Relaxed structures: In0.9375Al0.0625As/In0.625Al0.375As0.3125P0.6875 on InP(001)

Each layer is strained to the substrate's lattice, and an alloy is one quasirandom cell.

A superlattice of the two layers (Al10As30In38P18), relaxed in r2SCAN:
96
Lattice="8.3226 0 0 0 8.3226 0 0 0 35.7539" pbc="T T T"
In 4.154 0.014 0.738
In 4.155 4.148 0.78
In 0.007 4.181 0.786
In 0.008 8.301 0.779
As 6.231 0.005 2.326
As 6.24 4.157 2.344
As 2.092 0.014 2.352
As 2.083 4.147 2.368
In 6.244 2.076 3.914
In 2.09 6.246 3.916
In 6.233 6.247 3.902
In 2.08 2.076 3.964
As 4.187 2.08 5.523
As 8.298 2.079 5.523
As 4.168 6.243 5.49
As 8.316 6.244 5.472
In 4.19 4.179 7.083
In 8.295 4.184 7.075
In 4.19 8.306 7.083
In 8.295 8.301 7.076
As 2.078 0.001 8.608
As 2.079 4.161 8.612
As 6.245 4.264 8.713
As 6.246 8.22 8.709
In 2.077 2.078 10.178
In 6.246 2.078 10.175
In 2.077 6.245 10.178
Al 6.245 6.245 10.176
As 8.22 6.245 11.649
As 4.264 6.254 11.634
As 4.162 2.069 11.738
As -0.001 2.078 11.751
In 4.182 4.191 13.243
In 8.302 4.19 13.277
In 4.183 8.293 13.286
In 8.302 8.295 13.288
As 2.098 4.188 14.809
As 2.081 8.299 14.846
As 6.225 4.169 14.854
As 6.242 8.316 14.893
In 2.105 2.098 16.383
In 6.218 2.098 16.436
In 2.099 6.227 16.435
In 6.223 6.225 16.453
As 4.145 2.076 18.038
As 0.015 2.181 17.956
As 0.006 6.146 17.997
As 4.154 6.245 18.06
In 0.005 0.016 19.43
Al 4.156 0.005 19.398
Al 0.008 4.148 19.407
Al 4.152 4.155 19.38
P 6.227 4.148 20.623
P 6.112 0.011 20.747
P 2.094 4.15 20.653
P 2.211 0.01 20.76
In 2.164 2.109 22.211
In 6.16 2.119 22.188
In 2.128 6.214 22.177
In 6.194 6.203 22.151
P 8.313 6.246 23.556
As 8.313 2.064 23.669
P 4.172 6.137 23.705
P 4.172 2.179 23.798
Al 4.168 4.199 25.081
In 8.319 4.245 25.108
In 8.279 8.224 25.145
In 4.199 8.28 25.142
As 2.195 4.286 26.545
As 6.13 4.279 26.554
As 2.076 8.212 26.674
P 6.242 8.204 26.677
In 2.079 2.128 28.032
In 6.242 2.079 27.998
Al 6.21 6.247 28.038
Al 2.113 6.207 28.077
P 8.314 6.126 29.279
P 4.171 6.243 29.394
P 8.312 2.194 29.463
As 4.171 2.075 29.59
Al 8.311 4.206 30.728
In 0 8.278 30.719
Al 4.172 4.253 30.771
Al 4.163 8.226 30.784
P 2.077 4.21 31.983
P 6.245 4.212 32.007
P 2.175 8.279 32.084
P 6.149 8.279 32.09
In 2.139 2.109 33.461
In 6.184 2.105 33.473
In 2.087 6.216 33.575
In 6.235 6.222 33.591
As 0.005 2.083 34.977
P 4.157 2.101 35.012
P 0.006 6.238 35.046
P 4.155 6.223 35.063
